Relaxed point defects in Hg3ZnS4 (P-43m)

Each is one defect in a periodic cell, named by the atoms that it adds and removes. Nearby atoms may have rearranged, and its site needn't be the most stable one. Unless it was free, the lattice is the bulk crystal's, which may come from another functional.

One interstitial Li atom (Hg36LiS48Zn12, charge +1), relaxed in r2SCAN+rVV10:
97
Lattice="5.7574 11.5148 5.7574 5.7574 5.7574 -11.5148 -5.7574 11.5148 -5.7574" pbc="T T T"
Hg 2.889 11.496 -14.381
Hg 2.878 17.266 -14.235
S 4.401 12.858 -12.854
S 1.318 15.882 -12.829
S 4.427 24.381 -12.843
Zn 5.756 11.518 -11.507
Hg 2.884 14.376 -11.477
Zn -0.01 17.261 -11.489
Zn 5.764 17.254 -11.498
Hg 2.869 20.155 -11.486
Zn 5.757 23.003 -11.513
S 4.416 10.151 -10.173
S 1.335 12.841 -10.153
S -1.374 15.919 -10.158
S 4.405 15.917 -10.158
S 1.339 18.609 -10.163
S 4.41 21.677 -10.158
S 7.076 24.348 -10.135
Hg 0.039 14.429 -8.668
Hg 0.033 8.628 -8.641
Hg 5.721 8.666 -8.598
Hg 2.904 11.522 -8.635
Hg 8.631 11.559 -8.62
Hg 5.757 14.391 -8.628
Hg 2.875 17.278 -8.634
Hg 8.622 17.278 -8.636
Hg 5.755 20.141 -8.638
Hg 2.872 23.037 -8.639
Hg 5.721 25.901 -8.632
S 4.424 7.084 -7.11
S 1.37 10.157 -7.114
S 7.125 10.163 -7.109
S -1.374 12.845 -7.094
S 4.422 12.849 -7.1
S 1.346 15.911 -7.097
S 7.109 15.918 -7.109
S 4.42 18.602 -7.108
S 10.162 18.612 -7.105
S 1.348 21.677 -7.11
S 7.106 21.669 -7.111
S 4.412 24.356 -7.094
Hg 2.903 8.633 -5.764
Li -2.874 11.511 -5.757
Zn 0.06 11.505 -5.762
Zn 5.764 11.498 -5.757
Hg 2.9 14.391 -5.764
Hg 8.618 14.387 -5.756
Hg -2.88 14.539 -5.754
Zn 0.006 17.273 -5.759
Zn 5.763 17.259 -5.762
Zn 11.459 17.263 -5.754
Hg 2.875 20.131 -5.8
Hg 8.63 20.147 -5.76
Zn 5.768 23.012 -5.764
S 1.337 7.116 -4.43
S -1.375 10.168 -4.415
S 4.411 10.16 -4.411
S -4.384 12.845 -4.417
S 1.358 12.861 -4.416
S 7.1 12.85 -4.414
S -1.326 15.949 -4.372
S 4.419 15.916 -4.412
S 10.15 15.915 -4.406
S 1.358 18.617 -4.417
S 7.108 18.609 -4.422
S 4.431 21.637 -4.433
Hg 2.876 23.023 -3.03
Hg 2.879 5.803 -2.885
Hg 5.754 8.637 -2.878
Hg 2.892 11.523 -2.883
Hg 0.025 14.389 -2.875
Hg 5.757 14.382 -2.883
Hg 2.875 17.252 -2.899
Hg 8.625 17.28 -2.879
Hg -0.04 20.113 -2.912
Hg 0.045 8.599 -2.838
S 1.323 4.433 -1.382
S 1.351 10.172 -1.356
S 7.104 15.916 -1.357
S 4.443 18.586 -1.38
S 4.413 7.104 -1.339
S -1.318 12.883 -1.316
S 4.415 12.854 -1.346
S 1.359 15.922 -1.347
S 1.377 21.682 -1.339
Hg 2.881 8.639 0.001
Zn 5.748 11.495 -0.011
Hg 2.882 14.383 -0.004
Hg 8.642 14.394 -0.027
Zn 5.766 17.248 0.001
Hg 2.884 19.989 0
S 1.345 7.108 1.342
S 1.347 12.858 1.342
S 7.074 12.882 1.319
S 4.405 15.922 1.344
S 4.409 10.169 1.359
Hg 5.733 14.389 2.876
